Relaxed surfaces of CsS18Sc12Hf8B4 (Pmm2)

Miller indices refer to the conventional cell with roughly a = 3.6 Å, b = 36.0 Å, c = 6.2 Å. A slab's termination, or an adsorbate's site, needn't be the most stable one. Unless it was free, the lattice is the bulk crystal's, which may come from another functional.

A (010) slab (8 B, 2 Cs, 16 Hf, 36 S and 24 Sc atoms), relaxed in r2SCAN+rVV10:
86
Lattice="7.1293 0 0 3.5464 6.1846 0 0 0 52.3375" pbc="T T F"
Cs 10.672 6.182 8.421
S 1.795 1.04 10.907
S 5.329 1.04 10.907
S 3.552 4.105 10.907
S 7.118 4.123 10.883
Sc 3.561 2.063 12.295
Sc 7.126 2.076 12.265
Sc 5.345 5.149 12.265
Sc 8.888 5.149 12.266
S 0.003 0.002 13.968
S 3.568 0.001 13.974
S 1.775 3.095 13.974
S 5.342 3.095 13.974
Sc 3.56 2.062 15.631
Sc 7.126 2.062 15.628
Sc 5.333 5.156 15.628
Sc 8.899 5.155 15.628
S 1.779 1.031 17.101
S 5.344 1.031 17.101
S 3.553 4.123 17.101
S 7.117 4.123 17.099
Sc 5.336 3.091 18.567
Sc 8.899 3.091 18.567
Sc 7.109 6.182 18.567
Sc 10.673 6.183 18.567
S 3.555 2.059 20.218
S 7.12 2.059 20.219
S 5.328 5.152 20.219
S 8.893 5.152 20.219
Hf 5.335 3.091 21.965
Hf 8.9 3.091 21.965
Hf 7.108 6.183 21.965
Hf 10.673 6.183 21.965
B 1.777 1.03 23.194
B 5.342 1.03 23.194
B 3.551 4.122 23.194
B 7.115 4.122 23.194
Hf 3.558 2.061 24.425
Hf 7.122 2.061 24.426
Hf 5.331 5.153 24.426
Hf 8.895 5.153 24.425
S 0 0 26.169
S 3.565 0 26.169
S 1.773 3.092 26.169
S 5.338 3.092 26.169
Hf 3.558 2.061 27.912
Hf 7.122 2.061 27.912
Hf 5.331 5.153 27.912
Hf 8.895 5.153 27.912
B 1.777 1.03 29.143
B 5.342 1.03 29.143
B 3.551 4.122 29.143
B 7.115 4.122 29.143
Hf 5.335 3.091 30.373
Hf 8.9 3.091 30.373
Hf 7.108 6.183 30.373
Hf 10.673 6.183 30.373
S 3.555 2.059 32.119
S 7.119 2.059 32.119
S 5.328 5.152 32.119
S 8.893 5.152 32.119
Sc 5.336 3.091 33.77
Sc 8.9 3.09 33.77
Sc 7.108 6.184 33.77
Sc 10.674 6.184 33.77
S 1.779 1.031 35.238
S 5.344 1.031 35.237
S 3.553 4.123 35.237
S 7.117 4.123 35.236
Sc 3.561 2.063 36.71
Sc 7.125 2.064 36.71
Sc 5.334 5.154 36.71
Sc 8.898 5.155 36.707
S 0.005 0.003 38.364
S 3.567 0.003 38.364
S 1.777 3.093 38.364
S 5.341 3.094 38.369
Sc 8.899 5.155 40.043
Sc 3.551 2.057 40.072
Sc 7.137 2.057 40.073
Sc 5.334 5.168 40.073
S 5.344 1.013 41.43
S 3.537 4.132 41.43
S 7.133 4.132 41.43
S 1.78 1.031 41.454
Cs 5.334 3.09 43.916

A (101) slab (16 B, 4 Cs, 32 Hf, 72 S and 48 Sc atoms), relaxed in r2SCAN+rVV10 with the first 86 atoms held:
172
Lattice="7.1293 0 0 0 35.9575 0 0 0 29.7843" pbc="T T F"
Cs 5.306 0 12.297
S 1.778 5.788 12.317
S 5.342 5.784 12.317
Sc 1.771 10.378 12.314
Sc 5.337 10.378 12.314
Hf 1.771 13.774 12.314
Hf 5.336 13.774 12.314
S 1.773 17.979 12.315
S 5.338 17.979 12.315
Hf 1.771 22.184 12.314
Hf 5.336 22.184 12.314
Sc 1.771 25.58 12.314
Sc 5.337 25.58 12.314
S 1.778 30.17 12.317
S 5.342 30.174 12.317
S 3.544 2.724 13.341
S 3.553 8.916 13.346
S 7.118 8.915 13.346
B 3.551 15.006 13.345
B 7.116 15.006 13.345
B 3.551 20.951 13.345
B 7.116 20.951 13.345
S 3.553 27.042 13.346
S 7.118 27.042 13.346
S 3.544 33.233 13.341
S 7.127 2.715 13.351
S 7.127 33.242 13.351
Sc 1.765 4.102 14.375
Sc 5.341 4.084 14.382
Sc 1.77 7.449 14.378
Sc 5.335 7.447 14.378
S 1.764 12.033 14.375
S 5.329 12.034 14.375
Hf 1.767 16.237 14.376
Hf 5.331 16.237 14.376
Hf 1.767 19.72 14.376
Hf 5.331 19.72 14.376
S 1.764 23.924 14.375
S 5.329 23.924 14.375
Sc 1.77 28.508 14.378
Sc 5.335 28.511 14.378
Sc 1.765 31.856 14.375
Sc 5.341 31.873 14.382
Cs 3.515 0 15.389
S 3.55 5.784 15.409
S 7.115 5.788 15.41
Sc 3.545 10.378 15.407
Sc 7.109 10.378 15.406
Hf 3.544 13.774 15.406
Hf 7.109 13.774 15.406
S 3.547 17.979 15.407
S 7.111 17.979 15.407
Hf 3.544 22.184 15.406
Hf 7.109 22.184 15.406
Sc 3.545 25.58 15.407
Sc 7.109 25.58 15.406
S 3.55 30.174 15.409
S 7.115 30.17 15.41
S 1.753 2.724 16.433
S 5.335 2.715 16.444
S 1.762 8.916 16.438
S 5.326 8.915 16.438
B 1.76 15.006 16.437
B 5.324 15.006 16.437
B 1.76 20.951 16.437
B 5.324 20.951 16.437
S 1.762 27.042 16.438
S 5.326 27.042 16.438
S 1.753 33.233 16.433
S 5.335 33.242 16.444
Sc 3.55 4.084 17.474
Sc 7.103 4.102 17.467
Sc 3.543 7.447 17.47
Sc 7.108 7.449 17.47
S 3.537 12.034 17.467
S 7.102 12.033 17.467
Hf 3.54 16.237 17.468
Hf 7.104 16.237 17.468
Hf 3.54 19.72 17.468
Hf 7.104 19.72 17.468
S 3.537 23.924 17.467
S 7.102 23.924 17.467
Sc 3.543 28.511 17.47
Sc 7.108 28.508 17.47
Sc 3.55 31.873 17.474
Sc 7.103 31.856 17.467
S 1.772 12.113 8.295
S 5.336 12.113 8.294
S 1.772 23.845 8.295
S 5.336 23.844 8.294
Cs 0.618 0 8.994
Sc 3.556 10.539 9.312
Sc 7.118 10.539 9.313
Sc 3.556 25.418 9.312
Sc 7.118 25.418 9.313
Hf 3.553 13.734 9.475
Hf 7.119 13.734 9.475
Hf 3.553 22.223 9.475
Hf 7.119 22.223 9.475
S 1.784 3.269 9.784
S 1.784 32.688 9.784
S 5.37 2.83 10.042
S 5.37 33.127 10.042
S 1.773 8.86 10.063
S 5.337 8.857 10.065
S 1.773 27.097 10.063
S 5.337 27.101 10.065
B 1.771 14.993 10.311
B 5.336 14.992 10.311
B 1.771 20.965 10.311
B 5.336 20.965 10.311
Sc 3.588 3.964 11.199
Sc 7.125 3.977 11.227
Sc 3.588 31.993 11.199
Sc 7.125 31.98 11.227
Sc 3.551 7.548 11.324
Sc 7.125 7.549 11.324
Sc 3.551 28.409 11.324
Sc 7.125 28.409 11.324
S 3.553 12.027 11.351
S 7.118 12.027 11.351
Hf 3.554 16.201 11.426
Hf 7.118 16.201 11.426
Hf 3.554 19.756 11.426
Hf 7.118 19.756 11.426
S 3.553 23.931 11.351
S 7.118 23.93 11.351
Sc 1.756 10.325 18.445
Sc 5.321 10.325 18.446
Hf 1.757 13.819 18.37
Hf 5.322 13.819 18.37
S 1.758 17.979 18.411
S 5.323 17.979 18.411
Hf 1.757 22.138 18.37
Hf 5.322 22.138 18.37
Sc 1.756 25.633 18.445
Sc 5.321 25.633 18.446
S 1.761 5.827 18.479
S 5.323 5.828 18.481
S 1.761 30.13 18.479
S 5.323 30.129 18.481
Cs 1.553 0 18.922
B 3.54 15.046 19.485
B 7.105 15.046 19.485
B 3.54 20.911 19.485
B 7.105 20.911 19.485
S 3.538 9.064 19.702
S 7.103 9.065 19.702
S 3.538 26.893 19.702
S 7.103 26.892 19.702
S 3.531 2.874 19.761
S 7.089 2.896 19.764
S 3.531 33.083 19.761
S 7.089 33.061 19.764
Hf 1.758 16.322 20.321
Hf 5.322 16.322 20.321
Hf 1.758 19.635 20.321
Hf 5.322 19.635 20.321
Sc 1.755 7.423 20.455
Sc 5.321 7.423 20.455
Sc 1.755 28.534 20.455
Sc 5.321 28.535 20.455
Sc 1.752 4.394 20.578
Sc 5.309 4.393 20.582
Sc 1.752 31.564 20.578
Sc 5.309 31.565 20.582
S 3.54 17.979 21.444
S 7.105 17.979 21.444
S 3.534 5.969 21.637
S 7.099 5.969 21.635
S 3.534 29.988 21.637
S 7.099 29.988 21.635

A (001) slab (8 B, 2 Cs, 16 Hf, 36 S and 24 Sc atoms), relaxed in r2SCAN+rVV10 with the first 43 atoms held:
86
Lattice="3.5737 0 0 0 35.9575 0 0 0 29.7422" pbc="T T F"
Sc 0 4.102 12.3
Sc 0 7.449 12.306
S 0 12.033 12.299
Hf 0 16.237 12.302
Hf 0 19.72 12.302
S 0 23.924 12.299
Sc 0 28.508 12.306
Sc 0 31.856 12.3
S 1.787 2.724 13.321
S 1.787 8.916 13.332
B 1.787 15.006 13.329
B 1.787 20.951 13.329
S 1.787 27.042 13.332
S 1.787 33.233 13.321
Cs 0 0 14.322
S 0 5.784 14.363
Sc 0 10.378 14.357
Hf 0 13.774 14.356
S 0 17.979 14.359
Hf 0 22.184 14.356
Sc 0 25.58 14.357
S 0 30.174 14.363
Sc 1.787 4.084 15.398
Sc 1.787 7.447 15.39
S 1.787 12.034 15.383
Hf 1.787 16.237 15.386
Hf 1.787 19.72 15.386
S 1.787 23.924 15.383
Sc 1.787 28.511 15.39
Sc 1.787 31.873 15.398
S 0 2.715 16.426
S 0 8.915 16.416
B 0 15.006 16.413
B 0 20.951 16.413
S 0 27.042 16.416
S 0 33.242 16.426
S 1.787 5.788 17.448
Sc 1.787 10.378 17.441
Hf 1.787 13.774 17.441
S 1.787 17.979 17.443
Hf 1.787 22.184 17.441
Sc 1.787 25.58 17.441
S 1.787 30.17 17.448
S 0 5.965 8.146
S 0 29.992 8.146
S 0 17.979 8.331
Sc 1.787 4.366 9.204
Sc 1.787 31.592 9.204
Sc 1.787 7.423 9.315
Sc 1.787 28.535 9.315
Hf 1.787 16.323 9.45
Hf 1.787 19.635 9.45
S 0 2.907 10.047
S 0 33.051 10.047
S 0 9.056 10.073
S 0 26.901 10.073
B 0 15.047 10.284
B 0 20.911 10.284
S 1.787 5.836 11.297
Sc 1.787 10.32 11.32
Sc 1.787 25.637 11.32
S 1.787 30.121 11.297
Hf 1.787 13.819 11.397
S 1.787 17.979 11.361
Hf 1.787 22.138 11.397
Hf 0 16.201 18.333
Hf 0 19.756 18.333
Sc 0 7.553 18.444
S 0 12.028 18.403
S 0 23.93 18.403
Sc 0 28.405 18.444
Sc 0 4.016 18.537
Sc 0 31.942 18.537
Cs 0 0 19.269
B 1.787 14.992 19.443
B 1.787 20.965 19.443
S 1.787 8.865 19.696
S 1.787 27.092 19.696
S 1.787 3.004 19.805
S 1.787 32.954 19.805
Hf 0 13.735 20.279
Hf 0 22.223 20.279
Sc 0 10.544 20.445
Sc 0 25.413 20.445
S 1.787 12.118 21.459
S 1.787 23.839 21.459

A (111) slab (16 B, 4 Cs, 32 Hf, 72 S and 48 Sc atoms), relaxed in r2SCAN+rVV10 with the first 92 atoms held:
172
Lattice="7.1293 0 0 1.7914 36.0903 0 0 0 31.289" pbc="T T F"
Hf 3.562 13.723 12.448
Hf 7.127 13.723 12.448
S 1.789 2.616 12.534
S 5.336 2.627 12.524
Sc 1.788 28.494 12.686
Sc 5.353 28.492 12.686
S 3.565 17.913 12.809
S 7.129 17.913 12.809
Sc 1.795 31.844 12.978
Sc 5.348 31.827 12.97
S 1.78 8.794 13.06
S 5.345 8.795 13.06
Hf 3.562 22.102 13.168
Hf 7.127 22.102 13.168
Sc 3.563 25.486 13.459
Sc 7.128 25.486 13.46
B 1.778 14.863 13.581
B 5.342 14.863 13.581
Sc 3.556 3.91 13.673
Sc 7.133 3.892 13.678
S 3.569 30.058 13.856
S 7.133 30.063 13.856
Sc 3.561 7.245 13.962
Sc 7.126 7.242 13.962
B 1.778 20.786 14.09
B 5.342 20.786 14.09
Cs 7.098 35.827 14.331
S 3.556 11.813 14.352
S 7.12 11.813 14.352
S 1.78 26.854 14.613
S 5.345 26.854 14.613
Hf 3.558 16.001 14.714
Hf 7.123 16.001 14.713
S 1.778 5.501 14.848
S 5.342 5.497 14.847
Hf 3.558 19.471 15.012
Hf 7.123 19.471 15.012
S 1.789 33.031 15.15
S 5.336 33.023 15.138
Sc 1.771 10.075 15.238
Sc 5.337 10.075 15.238
S 3.556 23.66 15.371
S 7.12 23.659 15.371
Hf 1.771 13.458 15.528
Hf 5.336 13.458 15.529
S 3.544 2.362 15.605
S 7.127 2.352 15.615
Sc 3.561 28.227 15.767
Sc 7.126 28.229 15.767
S 1.773 17.648 15.89
S 5.338 17.648 15.89
S 3.553 8.53 16.141
S 7.118 8.529 16.141
Sc 3.556 31.562 16.051
Sc 7.133 31.579 16.059
Hf 1.771 21.837 16.249
Hf 5.336 21.837 16.249
Sc 1.771 25.221 16.54
Sc 5.337 25.221 16.541
B 3.551 14.598 16.661
B 7.116 14.598 16.662
Sc 1.765 3.645 16.754
Sc 5.341 3.627 16.759
S 1.778 29.794 16.937
S 5.342 29.798 16.937
Sc 1.77 6.98 17.043
Sc 5.335 6.977 17.043
B 3.551 20.521 17.171
B 7.116 20.521 17.171
S 1.764 11.548 17.433
S 5.329 11.548 17.433
Cs 5.306 35.562 17.412
S 3.553 26.589 17.694
S 7.118 26.589 17.694
Hf 1.767 15.736 17.794
Hf 5.331 15.736 17.794
S 3.55 5.232 17.928
S 7.115 5.236 17.929
Hf 1.767 19.206 18.093
Hf 5.331 19.206 18.093
S 3.544 32.758 18.219
S 7.127 32.766 18.23
Sc 3.545 9.81 18.319
Sc 7.109 9.81 18.319
S 1.764 23.395 18.452
S 5.329 23.394 18.452
Hf 3.544 13.193 18.61
Hf 7.109 13.193 18.609
S 1.753 2.097 18.686
S 5.335 2.087 18.696
Sc 1.77 27.962 18.848
Sc 5.335 27.964 18.848
S 3.562 12.447 8.285
S 7.127 12.448 8.285
S 3.565 3.846 8.921
Sc 1.778 10.781 9.149
Sc 5.346 10.781 9.149
S 7.141 3.016 9.225
S 3.565 24.123 9.318
S 7.129 24.122 9.318
Hf 1.78 13.94 9.614
Hf 5.344 13.94 9.614
S 3.562 9.049 9.727
S 7.127 9.04 9.728
Hf 1.781 22.398 10.344
Hf 5.345 22.398 10.344
Sc 1.767 4.037 10.473
Sc 5.372 4.029 10.456
Sc 1.782 25.606 10.465
Sc 5.349 25.607 10.465
B 3.562 15.115 10.562
B 7.127 15.115 10.562
Cs 2.21 35.76 10.562
Sc 1.797 7.652 10.883
Sc 5.327 7.652 10.883
B 3.563 21.067 11.066
B 7.128 21.068 11.066
S 1.779 12.064 11.327
S 5.344 12.064 11.327
S 3.567 27.224 11.356
S 7.133 27.227 11.354
S 3.568 32.532 11.502
S 7.126 5.806 11.559
S 3.563 5.852 11.696
Hf 1.78 16.221 11.773
Hf 5.345 16.221 11.773
S 7.141 33.052 11.882
Sc 3.562 10.3 12.095
Sc 7.126 10.299 12.094
Hf 1.781 19.765 12.072
Hf 5.345 19.765 12.072
S 1.78 23.934 12.359
S 5.345 23.934 12.359
S 3.549 17.388 18.885
S 7.114 17.388 18.885
Hf 3.549 21.54 19.198
Hf 7.113 21.541 19.198
Sc 1.773 31.278 19.202
Sc 5.335 31.335 19.223
S 1.765 8.355 19.43
S 5.329 8.355 19.43
Sc 3.551 25.011 19.573
Sc 7.113 25.01 19.574
B 1.764 14.372 19.738
B 5.329 14.372 19.738
Sc 3.544 3.539 19.768
Sc 7.112 3.567 19.768
Cs 1.776 35.289 19.933
Sc 3.548 6.6 20.024
Sc 7.112 6.604 20.026
S 3.557 29.492 20.009
S 7.114 29.493 20.008
B 1.766 20.224 20.203
B 5.331 20.224 20.203
Hf 3.547 15.591 20.665
Hf 7.112 15.591 20.665
Hf 3.549 18.883 20.928
Hf 7.113 18.883 20.928
S 1.768 26.159 20.932
S 5.333 26.162 20.933
S 1.767 4.979 21.003
S 5.327 4.978 21.001
S 1.77 32.313 21.568
S 5.334 32.334 21.564
Sc 3.552 27.728 21.832
Sc 7.115 27.729 21.831
S 1.766 17.144 21.916
S 5.33 17.144 21.916
Sc 3.56 30.735 22.235
Sc 7.109 30.736 22.235
S 1.769 29.072 23.137
S 5.334 29.068 23.144

A (121) slab (16 B, 4 Cs, 32 Hf, 72 S and 48 Sc atoms), relaxed in r2SCAN+rVV10 with the first 111 atoms held:
172
Lattice="7.1293 0 0 -3.5464 36.4855 0 0 0 32.665" pbc="T T F"
Hf 1.789 14.099 12.549
Hf 5.354 14.099 12.549
Hf 0.012 20.134 12.542
Hf 3.576 20.134 12.542
S 0.007 9.136 12.743
S 3.571 9.136 12.743
S -1.767 27.524 12.768
S 1.799 27.524 12.768
Sc 1.795 4.199 12.945
Sc 5.348 4.217 12.941
Cs 7.098 0.003 13.245
S -1.773 18.243 13.263
S 1.792 18.243 13.263
S 0.009 24.277 13.253
S 3.574 24.277 13.253
Sc 1.788 7.513 13.511
Sc 5.353 7.516 13.511
B 0.005 15.139 13.774
B 3.569 15.139 13.774
S -1.757 33.634 13.824
S 1.789 33.627 13.812
Hf -1.775 22.387 13.974
Hf 1.789 22.387 13.975
Sc 0.015 28.794 14.034
Sc 3.58 28.797 14.034
S 0.004 5.7 14.246
S 3.569 5.704 14.247
S 1.782 12.035 14.285
S 5.347 12.034 14.285
Sc -1.775 25.734 14.55
Sc 1.79 25.734 14.551
Sc 0.01 32.094 14.598
Sc 3.587 32.11 14.608
S 1.789 2.5 14.745
S 5.336 2.511 14.736
B 0.005 20.998 14.782
B 3.569 20.997 14.782
Sc -0.001 10.228 15.021
Sc 3.563 10.228 15.021
Hf 1.785 16.177 14.999
Hf 5.35 16.177 14.999
S -1.769 30.257 15.332
S 1.795 30.261 15.332
Hf -0.002 13.575 15.597
Hf 3.562 13.575 15.596
Hf -1.78 19.61 15.59
Hf 1.785 19.609 15.589
S 1.78 8.612 15.79
S 5.345 8.612 15.791
S 0.007 27 15.816
S 3.571 27 15.815
Sc 0.004 3.675 15.992
Sc 3.556 3.693 15.989
S 0 17.719 16.311
S 3.565 17.719 16.311
S -1.782 23.753 16.301
S 1.782 23.753 16.301
Cs 1.76 35.964 16.292
Sc -0.003 6.989 16.559
Sc 3.561 6.992 16.559
B 1.778 14.615 16.822
B 5.342 14.615 16.822
S -0.002 33.102 16.86
S 3.581 33.11 16.872
Hf -0.002 21.863 17.022
Hf 3.562 21.863 17.022
Sc -1.776 28.27 17.081
Sc 1.788 28.273 17.082
S 1.778 5.179 17.294
S 5.342 5.175 17.293
S -0.009 11.51 17.333
S 3.556 11.51 17.333
Sc -0.001 25.21 17.598
Sc 3.563 25.21 17.598
Sc -1.782 31.57 17.646
Sc 1.795 31.586 17.655
S -0.002 1.976 17.792
S 3.544 1.987 17.783
B -1.787 20.473 17.829
B 1.778 20.473 17.829
Hf -0.007 15.653 18.047
Hf 3.558 15.653 18.047
Sc 1.771 9.703 18.069
Sc 5.337 9.703 18.069
S 0.004 29.737 18.38
S 3.569 29.733 18.379
Hf 1.771 13.051 18.644
Hf 5.336 13.051 18.644
Hf -0.007 19.085 18.637
Hf 3.558 19.085 18.637
S -0.012 8.087 18.838
S 3.553 8.088 18.838
S -1.784 26.476 18.863
S 1.78 26.476 18.863
Sc 1.765 3.169 19.036
Sc 5.341 3.151 19.04
S -0.009 23.228 19.348
S 3.556 23.229 19.348
Cs -0.032 35.44 19.34
S 1.773 17.194 19.358
S 5.338 17.194 19.358
Sc 1.77 6.467 19.606
Sc 5.335 6.465 19.606
B -0.014 14.09 19.869
B 3.551 14.09 19.869
S -1.794 32.578 19.907
S 1.789 32.585 19.919
Hf -1.793 21.339 20.07
Hf 1.771 21.339 20.07
Sc -0.003 27.749 20.129
Sc 3.561 27.746 20.129
S 1.807 4.215 8.247
S 5.335 4.232 8.243
S 1.789 13.204 8.281
S 5.353 13.204 8.281
Cs 3.584 1.364 8.487
Sc 0.006 11.472 9.003
Sc 3.571 11.473 9.001
S 1.789 9.698 9.426
S 5.353 9.698 9.426
Sc 0.007 4.719 9.737
Hf 0.007 14.566 9.744
Hf 3.571 14.566 9.744
Sc 3.57 4.858 9.758
S -1.77 24.753 10.266
S 1.795 24.753 10.266
Sc 0.006 8.229 10.468
Sc 3.571 8.232 10.469
B 1.789 15.648 10.792
B 5.354 15.648 10.792
S 1.775 6.36 11.071
S 5.366 6.36 11.074
Hf 0.01 22.934 11.138
Hf 3.575 22.934 11.137
S 0.006 12.548 11.288
S 3.571 12.547 11.288
S 3.573 3.131 11.544
S 0.003 3.087 11.584
Sc 0.014 26.104 11.57
Sc 3.579 26.104 11.571
B -1.772 21.536 11.745
B 1.793 21.536 11.745
Sc 1.787 10.724 11.907
Sc 5.355 10.724 11.907
Hf 0.007 16.65 12.091
Hf 3.572 16.65 12.091
S -0.012 4.639 20.33
S 3.555 4.638 20.327
Sc -1.788 24.739 20.61
Sc 1.776 24.74 20.61
Sc -0.003 31.101 20.791
Sc 3.564 31.102 20.8
Hf 1.77 15.231 20.918
Hf 5.335 15.231 20.918
B -0.01 19.918 20.871
B 3.555 19.918 20.871
S -1.785 29.178 21.421
S 1.78 29.179 21.421
Hf -1.792 18.51 21.487
Hf 1.773 18.51 21.487
S -0.005 25.783 22.054
S 3.56 25.782 22.054
S -0.011 16.676 22.306
S 3.554 16.676 22.306
Sc -1.786 27.26 23.087
Sc 1.778 27.26 23.087
S -0.003 31.846 23.204
S 3.562 31.845 23.212
Sc -1.786 30.232 23.756
Sc 1.779 30.232 23.755
S -0.004 28.48 24.503
S 3.561 28.479 24.503

A (001) slab (8 B, 2 Cs, 16 Hf, 36 S and 24 Sc atoms), relaxed in r2SCAN+rVV10 with the first 43 atoms held:
86
Lattice="3.5737 0 0 0 35.9575 0 0 0 29.7423" pbc="T T F"
Sc 1.787 4.084 12.314
Sc 1.787 7.447 12.306
S 1.787 12.034 12.299
Hf 1.787 16.237 12.302
Hf 1.787 19.72 12.302
S 1.787 23.924 12.299
Sc 1.787 28.511 12.306
Sc 1.787 31.873 12.314
S 0 2.715 13.342
S 0 8.915 13.331
B 0 15.006 13.329
B 0 20.951 13.329
S 0 27.042 13.331
S 0 33.242 13.342
S 1.787 5.788 14.364
Sc 1.787 10.378 14.357
Hf 1.787 13.774 14.356
S 1.787 17.979 14.359
Hf 1.787 22.184 14.356
Sc 1.787 25.58 14.357
S 1.787 30.17 14.364
Sc 0 4.102 15.384
Sc 0 7.449 15.39
S 0 12.033 15.383
Hf 0 16.237 15.386
Hf 0 19.72 15.386
S 0 23.924 15.383
Sc 0 28.508 15.39
Sc 0 31.856 15.384
S 1.787 2.724 16.405
S 1.787 8.916 16.416
B 1.787 15.006 16.413
B 1.787 20.951 16.413
S 1.787 27.042 16.416
S 1.787 33.233 16.405
Cs 0 0 17.407
S 0 5.784 17.448
Sc 0 10.378 17.442
Hf 0 13.774 17.441
S 0 17.979 17.443
Hf 0 22.184 17.441
Sc 0 25.58 17.442
S 0 30.174 17.448
S 1.787 5.917 8.162
S 1.787 30.041 8.162
S 1.787 17.979 8.329
Sc 0 4.361 9.22
Sc 0 31.597 9.22
Sc 0 7.388 9.326
Sc 0 28.569 9.326
Hf 0 16.322 9.449
Hf 0 19.635 9.449
S 1.787 2.809 10.023
S 1.787 33.149 10.023
S 1.787 9.045 10.066
S 1.787 26.912 10.066
B 1.787 15.047 10.283
B 1.787 20.91 10.283
Cs 0 0 11.189
S 0 5.807 11.304
Sc 0 10.315 11.319
Sc 0 25.643 11.319
S 0 30.151 11.304
Hf 0 13.819 11.397
S 0 17.979 11.36
Hf 0 22.139 11.397
Hf 1.787 16.201 18.333
Hf 1.787 19.757 18.333
Sc 1.787 7.554 18.435
S 1.787 12.027 18.403
S 1.787 23.93 18.403
Sc 1.787 28.404 18.435
Sc 1.787 3.959 18.553
Sc 1.787 31.999 18.553
B 0 14.991 19.444
B 0 20.967 19.444
S 0 8.863 19.69
S 0 27.094 19.69
S 0 2.982 19.77
S 0 32.976 19.77
Hf 1.787 13.734 20.281
Hf 1.787 22.223 20.281
Sc 1.787 10.538 20.444
Sc 1.787 25.419 20.444
S 0 12.116 21.455
S 0 23.842 21.455

A (012) slab (16 B, 4 Cs, 32 Hf, 72 S and 48 Sc atoms), relaxed in r2SCAN+rVV10 with the first 92 atoms held:
172
Lattice="3.5737 0 0 0 72.1792 0 0 0 31.2396" pbc="T T F"
Sc 0 28.756 12.429
Sc 1.787 64.848 12.429
S 0 2.882 12.592
S 1.787 38.979 12.571
Hf 1.787 13.987 12.658
Hf 0 50.077 12.658
S 0 24.188 12.814
S 1.787 60.277 12.814
Sc 1.787 10.603 12.949
Sc 0 46.693 12.949
S 1.787 33.55 13.037
S 0 69.651 13.056
Hf 0 20 13.176
Hf 1.787 56.089 13.176
S 1.787 6.031 13.348
S 0 42.116 13.348
Hf 0 16.529 13.474
Hf 1.787 52.619 13.473
S 1.787 27.382 13.576
S 0 63.472 13.576
S 0 12.34 13.83
Cs 0 36.35 13.801
S 1.787 48.43 13.83
B 1.787 21.314 14.094
B 0 57.403 14.094
Sc 0 7.774 14.228
Sc 1.787 43.861 14.229
S 0 30.591 14.336
S 1.787 66.677 14.337
Sc 0 4.438 14.509
Sc 1.787 40.511 14.524
B 1.787 15.391 14.602
B 0 51.48 14.602
Sc 0 26.013 14.723
Sc 1.787 62.103 14.722
Hf 0 22.629 15.012
Hf 1.787 58.719 15.012
S 1.787 9.323 15.125
S 0 45.412 15.125
Sc 1.787 32.373 15.222
Sc 0 68.444 15.21
S 0 18.44 15.374
S 1.787 54.53 15.374
Sc 1.787 29.022 15.502
Sc 0 65.109 15.502
S 1.787 3.153 15.644
Hf 0 14.251 15.731
S 0 39.235 15.665
Hf 1.787 50.34 15.731
S 1.787 24.451 15.887
S 0 60.541 15.887
Sc 0 10.867 16.022
Sc 1.787 46.956 16.022
S 0 33.825 16.13
S 1.787 69.903 16.11
Hf 1.787 20.263 16.249
Hf 0 56.353 16.249
S 0 6.29 16.421
S 1.787 42.384 16.421
Hf 1.787 16.793 16.547
Hf 0 52.883 16.547
S 0 27.646 16.649
S 1.787 63.735 16.649
Cs 0 0.524 16.874
S 1.787 12.604 16.903
S 0 48.694 16.903
B 0 21.577 17.167
B 1.787 57.667 17.167
Sc 1.787 8.035 17.302
Sc 0 44.127 17.302
S 1.787 30.851 17.41
S 0 66.944 17.409
Sc 1.787 4.686 17.597
Sc 0 40.791 17.582
B 0 15.654 17.675
B 1.787 51.744 17.675
Sc 1.787 26.277 17.796
Sc 0 62.367 17.796
Hf 1.787 22.893 18.085
Hf 0 58.983 18.086
S 0 9.586 18.198
S 1.787 45.676 18.199
Sc 0 32.618 18.283
Sc 1.787 68.726 18.295
S 1.787 18.704 18.447
S 0 54.793 18.447
Sc 0 29.283 18.575
Sc 1.787 65.375 18.575
S 0 3.409 18.739
S 1.787 39.506 18.717
Hf 1.787 14.514 18.804
Hf 0 50.604 18.804
S 0 29.852 8.133
S 1.787 66.034 8.163
Sc 1.787 31.535 9.028
Sc 0 67.669 9.082
S 0 17.938 9.356
Sc 1.787 28.515 9.44
S 1.787 54.027 9.356
Sc 0 64.663 9.448
S 0 33.092 9.711
S 1.787 69.324 9.72
S 0 5.762 10.273
Hf 1.787 19.676 10.342
S 0 26.958 10.344
S 1.787 41.863 10.28
Hf 0 55.766 10.341
S 1.787 63.07 10.33
Hf 1.787 16.385 10.605
Hf 0 52.474 10.605
Cs 0 72.008 10.88
B 0 21.016 11.065
B 1.787 57.106 11.065
Sc 1.787 7.391 11.248
S 1.787 30.284 11.264
Sc 0 43.483 11.25
S 0 66.404 11.279
Sc 1.787 4.338 11.523
B 0 15.166 11.53
Sc 0 40.423 11.495
B 1.787 51.256 11.53
Sc 1.787 25.807 11.694
Sc 0 61.904 11.689
S 0 9.145 11.842
S 1.787 45.234 11.843
Sc 0 32.121 12.043
Hf 1.787 22.333 12.069
Hf 0 58.424 12.068
Sc 1.787 68.197 12.09
S 1.787 18.181 12.385
S 0 54.271 12.385
S 0 24.724 18.894
S 1.787 60.814 18.895
Sc 1.787 11.093 19.155
Hf 0 20.556 19.185
Sc 0 47.178 19.163
Hf 1.787 56.646 19.185
Hf 0 17.012 19.484
S 1.787 33.68 19.546
Hf 1.787 53.102 19.484
S 0 69.76 19.479
S 1.787 6.644 19.591
S 0 42.688 19.677
S 0 12.855 19.924
S 1.787 28.015 19.905
S 1.787 48.945 19.923
S 0 64.105 19.899
Cs 0 36.715 19.968
B 1.787 21.859 20.187
B 0 57.949 20.188
Sc 0 8.437 20.373
Sc 1.787 44.538 20.374
B 1.787 15.904 20.69
B 0 51.994 20.69
Sc 0 4.849 20.824
Sc 0 26.393 20.791
Sc 1.787 40.863 20.786
Sc 1.787 62.489 20.791
Hf 0 23.188 20.908
Hf 1.787 59.279 20.91
S 1.787 9.839 21.518
S 0 45.924 21.532
Hf 0 14.729 21.639
Hf 1.787 50.82 21.638
S 1.787 24.911 21.935
S 0 61.002 21.931
S 0 39.897 22.031
Sc 0 11.57 22.103
Sc 1.787 47.663 22.101
S 1.787 4.534 22.328
S 1.787 13.237 22.963
S 0 49.329 22.965
